Relaxed structures: P-4m2 InGaAs2(100) [zincblende (110)] on Pm-3m KMgF3(100)

2 cells of InGaAs2(100) on 3 of KMgF3(100), with [010] along [010]; the film is strained by −0.1% and −4.3% in the plane and +1.2% along its normal. The learned potential PET-MAD placed the film on the substrate, for up to three pairs of terminations. DFT then relaxed up to 6 Å on each side of the interface, with the rest of the substrate held and the rest of the film rigid, and the same atoms of each slab alone.

The interface (24 As, 45 F, 12 Ga, 12 In, 15 K and 15 Mg atoms), relaxed in r2SCAN+rVV10:
123
Lattice="3.95 0 0 0 11.85 0 0 0 57.6" pbc="T T F"
F 1.971 1.975 6.85
F 1.971 5.925 6.85
F 1.971 9.875 6.85
K 3.949 -0.001 6.925
K 3.949 3.949 6.925
K 3.949 7.899 6.925
F 1.974 0 8.845
Mg 1.972 1.975 8.829
F 3.948 1.975 8.844
F 1.974 3.95 8.845
Mg 1.972 5.925 8.829
F 3.948 5.925 8.844
F 1.974 7.9 8.845
Mg 1.972 9.875 8.829
F 3.948 9.875 8.844
F 1.973 1.975 10.822
K 3.947 3.946 10.833
F 1.973 5.925 10.822
K 3.947 7.896 10.833
F 1.973 9.875 10.822
K 3.947 11.846 10.833
F 1.975 0 12.808
F 0 1.975 12.808
Mg 1.975 1.975 12.808
F 1.975 3.95 12.808
F 0 5.925 12.808
Mg 1.975 5.925 12.808
F 1.975 7.9 12.808
F 0 9.875 12.808
Mg 1.975 9.875 12.808
K 0 0 14.783
F 1.975 1.975 14.783
K 0 3.95 14.783
F 1.975 5.925 14.783
K 0 7.9 14.783
F 1.975 9.875 14.783
F 1.975 0 16.758
F 0 1.975 16.758
Mg 1.975 1.975 16.758
F 1.975 3.95 16.758
F 0 5.925 16.758
Mg 1.975 5.925 16.758
F 1.975 7.9 16.758
F 0 9.875 16.758
Mg 1.975 9.875 16.758
K 0 0 18.733
F 1.975 1.975 18.733
K 0 3.95 18.733
F 1.975 5.925 18.733
K 0 7.9 18.733
F 1.975 9.875 18.733
F 0.001 1.976 20.745
Mg 1.976 1.972 20.719
F 1.976 3.95 20.734
F 0.001 5.919 20.715
Mg 1.976 5.938 20.714
F 1.976 7.9 20.7
F 0.001 9.879 20.711
Mg 1.976 9.863 20.707
F 1.976 11.849 20.721
F 1.976 1.948 22.725
K 0.002 4.019 22.68
F 1.977 5.971 22.699
F 1.977 9.848 22.683
K 0.002 11.782 22.688
K 0.002 7.893 22.782
F 1.977 3.893 24.487
F 1.978 0.061 24.589
F 0.002 9.883 24.625
Mg 1.977 1.974 24.671
F 0.002 5.894 24.701
Mg 1.977 5.905 24.684
Mg 1.977 9.897 24.652
F 1.977 7.892 24.81
F 0.003 2.038 25.324
As 1.98 4.528 27.352
As 1.982 10.226 27.418
In 0.005 2.929 27.58
In 0.008 8.715 27.909
As 0.007 1.051 29.42
Ga 1.982 11.469 29.506
Ga 1.981 5.427 29.609
As 0.006 6.841 29.644
In 0.007 2.505 31.605
As 1.982 10.182 31.63
As 1.982 4.159 31.696
In 0.006 8.508 31.66
As 0.007 1.009 33.734
Ga 1.982 5.524 33.735
As 0.007 6.934 33.734
Ga 1.982 11.448 33.735
In 0.005 2.552 35.822
As 1.981 4.204 35.823
In 0.005 8.477 35.822
As 1.981 10.129 35.823
As 0.007 1.009 37.91
Ga 1.982 5.524 37.911
As 0.007 6.934 37.91
Ga 1.982 11.448 37.911
In 0.005 2.552 39.999
As 1.981 4.204 40
In 0.005 8.477 39.999
As 1.981 10.129 40
As 0.007 1.009 42.087
Ga 1.982 5.524 42.088
As 0.007 6.934 42.087
Ga 1.982 11.448 42.088
In 0.005 2.552 44.175
As 1.981 4.204 44.176
In 0.005 8.477 44.175
As 1.981 10.129 44.176
Ga 1.985 5.547 46.224
Ga 1.985 11.472 46.224
As 0.01 1.043 46.303
As 0.01 6.968 46.303
As 1.986 4.189 48.277
As 1.986 10.114 48.277
In 0.012 2.518 48.509
In 0.012 8.443 48.509
Ga 1.979 5.923 49.96
Ga 1.979 11.848 49.96
As 0.006 1.125 50.77
As 0.006 7.05 50.77

The strained slab of P-4m2 InGaAs2(100) [zincblende (110)] alone (24 As, 12 Ga and 12 In atoms), relaxed in r2SCAN+rVV10:
48
Lattice="3.95 0 0 0 11.85 0 0 0 38.4" pbc="T T F"
As 1.977 4.45 7.443
As 1.978 10.376 7.444
In 0.001 2.978 8.108
In 0.001 8.903 8.107
Ga 1.985 5.507 9.675
As 0.01 6.928 9.749
Ga 1.987 11.433 9.675
As 0.012 1.004 9.75
As 1.982 4.234 11.821
As 1.981 10.158 11.82
In 0.006 2.565 11.854
In 0.005 8.489 11.853
As 0.005 1.006 13.921
Ga 1.98 5.521 13.922
As 0.005 6.931 13.921
Ga 1.98 11.446 13.922
In 0.004 2.55 16.009
As 1.98 4.202 16.011
In 0.004 8.475 16.009
As 1.98 10.127 16.011
As 0.005 1.006 18.098
Ga 1.98 5.521 18.099
As 0.005 6.931 18.098
Ga 1.98 11.446 18.099
In 0.004 2.55 20.186
As 1.98 4.202 20.187
In 0.004 8.475 20.186
As 1.98 10.127 20.187
As 0.005 1.006 22.274
Ga 1.98 5.521 22.275
As 0.005 6.931 22.274
Ga 1.98 11.446 22.275
In 0.004 2.55 24.363
As 1.98 4.202 24.364
In 0.004 8.475 24.363
As 1.98 10.127 24.364
Ga 1.983 5.545 26.411
Ga 1.983 11.47 26.411
As 0.009 1.041 26.491
As 0.009 6.966 26.491
As 1.985 4.187 28.464
As 1.985 10.112 28.464
In 0.011 2.516 28.696
In 0.011 8.441 28.696
Ga 1.978 5.921 30.147
Ga 1.978 11.846 30.147
As 0.004 1.122 30.957
As 0.004 7.047 30.957

The interface (24 As, 45 F, 12 Ga, 12 In, 15 K and 15 Mg atoms), relaxed in r2SCAN+rVV10:
123
Lattice="3.95 0 0 0 11.85 0 0 0 57.6" pbc="T T F"
F 1.971 1.975 6.748
F 1.971 5.925 6.748
F 1.971 9.875 6.748
K 3.949 -0.001 6.823
K 3.949 3.949 6.823
K 3.949 7.899 6.823
F 1.974 0 8.744
Mg 1.972 1.975 8.727
F 3.948 1.975 8.742
F 1.974 3.95 8.744
Mg 1.972 5.925 8.727
F 3.948 5.925 8.742
F 1.974 7.9 8.744
Mg 1.972 9.875 8.727
F 3.948 9.875 8.742
F 1.973 1.975 10.72
K 3.947 3.946 10.732
F 1.973 5.925 10.72
K 3.947 7.896 10.732
F 1.973 9.875 10.72
K 3.947 11.846 10.732
F 1.975 0 12.706
F 0 1.975 12.706
Mg 1.975 1.975 12.706
F 1.975 3.95 12.706
F 0 5.925 12.706
Mg 1.975 5.925 12.706
F 1.975 7.9 12.706
F 0 9.875 12.706
Mg 1.975 9.875 12.706
K 0 0 14.681
F 1.975 1.975 14.681
K 0 3.95 14.681
F 1.975 5.925 14.681
K 0 7.9 14.681
F 1.975 9.875 14.681
F 1.975 0 16.656
F 0 1.975 16.656
Mg 1.975 1.975 16.656
F 1.975 3.95 16.656
F 0 5.925 16.656
Mg 1.975 5.925 16.656
F 1.975 7.9 16.656
F 0 9.875 16.656
Mg 1.975 9.875 16.656
K 0 0 18.631
F 1.975 1.975 18.631
K 0 3.95 18.631
F 1.975 5.925 18.631
K 0 7.9 18.631
F 1.975 9.875 18.631
F 1.976 0.001 20.605
F 0.001 1.977 20.617
Mg 1.976 1.97 20.613
F 1.976 3.948 20.616
F 0.001 5.928 20.618
Mg 1.976 5.925 20.609
F 1.976 7.904 20.625
F 0.001 9.874 20.622
Mg 1.976 9.884 20.617
F 1.976 1.951 22.592
K 0.001 3.929 22.632
F 1.976 5.913 22.586
K 0.002 7.923 22.624
F 1.976 9.919 22.603
K 0.002 0.005 22.672
Mg 1.977 1.992 24.549
F 1.977 3.978 24.534
Mg 1.977 5.923 24.519
F 1.977 7.882 24.468
F 0.002 1.98 24.593
Mg 1.977 9.876 24.563
F 1.977 0 24.696
F 0.002 9.86 24.666
F 0.002 5.955 24.825
As 1.98 2.268 27.436
As 1.979 8.406 27.357
Ga 0.004 7.231 28.078
Ga 0.006 1.137 28.197
In 1.98 3.795 29.587
In 1.98 9.657 29.683
As 0.005 5.471 29.765
As 0.006 11.306 29.912
As 1.98 2.313 31.793
As 1.98 8.173 31.842
Ga 0.005 0.888 31.911
Ga 0.005 6.762 31.883
In 1.979 3.799 33.945
As 0.005 5.451 33.947
In 1.979 9.724 33.945
As 0.005 11.376 33.947
Ga 0.006 0.845 36.035
As 1.981 2.256 36.034
Ga 0.006 6.77 36.035
As 1.981 8.181 36.034
In 1.979 3.799 38.122
As 0.005 5.451 38.123
In 1.979 9.724 38.122
As 0.005 11.376 38.123
Ga 0.006 0.845 40.211
As 1.981 2.256 40.21
Ga 0.006 6.77 40.211
As 1.981 8.181 40.21
In 1.979 3.799 42.298
As 0.005 5.451 42.3
In 1.979 9.724 42.298
As 0.005 11.376 42.3
Ga 0.006 0.845 44.388
As 1.981 2.256 44.387
Ga 0.006 6.77 44.388
As 1.981 8.181 44.387
In 1.98 3.807 46.455
As 0.007 5.477 46.486
In 1.98 9.732 46.455
As 0.007 11.402 46.486
Ga 0.011 0.828 48.633
As 1.986 2.251 48.561
Ga 0.011 6.753 48.633
As 1.986 8.176 48.561
In 1.978 4.222 50.203
In 1.978 10.147 50.203
As 0.005 5.697 50.866
As 0.005 11.622 50.866

The strained slab of P-4m2 InGaAs2(100) [zincblende (110)] alone (24 As, 12 Ga and 12 In atoms), relaxed in r2SCAN+rVV10:
48
Lattice="3.95 0 0 0 11.85 0 0 0 38.4" pbc="T T F"
As 1.977 2.383 7.442
As 1.978 8.308 7.442
Ga 0.002 1.262 8.265
Ga 0.003 7.187 8.265
In 1.979 3.773 9.702
In 1.979 9.698 9.702
As 0.004 5.437 9.937
As 0.004 11.362 9.937
As 1.978 2.296 11.9
As 1.978 8.221 11.9
Ga 0.003 0.875 11.993
Ga 0.003 6.8 11.993
In 1.976 3.808 14.036
As 0.002 5.461 14.037
In 1.976 9.733 14.036
As 0.002 11.386 14.037
Ga 0.003 0.855 16.125
As 1.978 2.265 16.125
Ga 0.003 6.78 16.125
As 1.978 8.19 16.125
In 1.976 3.808 18.213
As 0.002 5.461 18.214
In 1.976 9.733 18.213
As 0.002 11.386 18.214
Ga 0.003 0.855 20.302
As 1.978 2.265 20.301
Ga 0.003 6.78 20.302
As 1.978 8.19 20.301
In 1.976 3.808 22.389
As 0.002 5.461 22.39
In 1.976 9.733 22.389
As 0.002 11.386 22.39
Ga 0.003 0.855 24.478
As 1.978 2.265 24.477
Ga 0.003 6.78 24.478
As 1.978 8.19 24.477
In 1.977 3.816 26.546
In 1.977 9.741 26.546
As 0.003 5.486 26.576
As 0.003 11.411 26.576
Ga 0.008 0.837 28.724
As 1.983 2.26 28.651
Ga 0.008 6.762 28.724
As 1.983 8.185 28.651
In 1.975 4.232 30.294
In 1.975 10.157 30.294
As 0.001 5.707 30.956
As 0.001 11.632 30.956

The interface (24 As, 45 F, 12 Ga, 12 In, 15 K and 15 Mg atoms), relaxed in r2SCAN+rVV10:
123
Lattice="3.95 0 0 0 11.85 0 0 0 57.6" pbc="T T F"
F 1.966 0 6.598
F 3.947 1.976 6.598
F 1.966 3.949 6.598
F 3.947 5.926 6.598
F 1.966 7.9 6.598
F 3.947 9.876 6.598
Mg 1.971 1.976 6.707
Mg 1.971 5.926 6.707
Mg 1.971 9.876 6.707
F 1.974 1.975 8.646
K 3.947 3.949 8.591
F 1.974 5.925 8.646
K 3.947 7.899 8.591
F 1.974 9.875 8.646
K 3.947 11.849 8.591
F 1.971 0.001 10.62
Mg 1.976 1.976 10.627
F 3.948 1.974 10.619
F 1.971 3.95 10.62
Mg 1.976 5.926 10.627
F 3.948 5.925 10.619
F 1.971 7.901 10.62
Mg 1.976 9.876 10.627
F 3.948 9.874 10.619
K 0 0 12.608
F 1.975 1.975 12.608
K 0 3.95 12.608
F 1.975 5.925 12.608
K 0 7.9 12.608
F 1.975 9.875 12.608
F 1.975 0 14.583
F 0 1.975 14.583
Mg 1.975 1.975 14.583
F 1.975 3.95 14.583
F 0 5.925 14.583
Mg 1.975 5.925 14.583
F 1.975 7.9 14.583
F 0 9.875 14.583
Mg 1.975 9.875 14.583
K 0 0 16.558
F 1.975 1.975 16.558
K 0 3.95 16.558
F 1.975 5.925 16.558
K 0 7.9 16.558
F 1.975 9.875 16.558
F 1.975 0 18.533
F 0 1.975 18.533
Mg 1.975 1.975 18.533
F 1.975 3.95 18.533
F 0 5.925 18.533
Mg 1.975 5.925 18.533
F 1.975 7.9 18.533
F 0 9.875 18.533
Mg 1.975 9.875 18.533
F 1.975 1.966 20.507
K 0 3.957 20.501
F 1.975 5.944 20.52
K 0 7.902 20.519
F 1.975 9.866 20.536
K 0 11.842 20.505
F 0 1.978 22.456
Mg 1.975 1.984 22.493
F 1.975 3.953 22.451
F 0 5.931 22.49
Mg 1.975 5.921 22.521
F 1.975 7.901 22.537
F 0 9.87 22.528
F 1.975 11.848 22.488
Mg 1.975 9.872 22.555
K 0 0.046 24.34
K 0 3.929 24.396
K 3.949 7.872 24.438
F 1.975 2.015 24.453
F 1.975 5.864 24.489
F 1.975 9.898 24.563
As 0.003 0.387 27.546
As 0 6.245 27.488
In 1.978 10.697 28.013
In 1.975 4.769 28.105
Ga 0 7.317 29.707
As 1.976 8.751 29.72
Ga 0.001 1.395 29.768
As 1.976 2.825 29.788
In 1.975 10.295 31.846
As 0 0.114 31.874
In 1.975 4.403 31.879
As 0 6.069 31.854
Ga 0 1.431 33.952
As 1.975 2.842 33.951
Ga 0 7.356 33.952
As 1.975 8.767 33.951
As 0 0.112 36.041
In 1.974 4.385 36.039
As 0 6.037 36.041
In 1.974 10.31 36.039
Ga 0 1.431 38.129
As 1.975 2.842 38.128
Ga 0 7.356 38.129
As 1.975 8.767 38.128
As 0 0.112 40.217
In 1.974 4.385 40.216
As 0 6.037 40.217
In 1.974 10.31 40.216
Ga 0 1.431 42.305
As 1.975 2.842 42.304
Ga 0 7.356 42.305
As 1.975 8.767 42.304
As 0 0.112 44.394
In 1.974 4.385 44.392
As 0 6.037 44.394
In 1.974 10.31 44.392
Ga 0.004 1.455 46.441
Ga 0.004 7.38 46.441
As 1.979 2.876 46.521
As 1.979 8.801 46.521
As 0.005 0.097 48.494
As 0.005 6.022 48.494
In 1.981 4.351 48.726
In 1.981 10.276 48.726
Ga 3.948 1.832 50.177
Ga 3.948 7.757 50.177
As 1.975 2.958 50.987
As 1.975 8.883 50.987
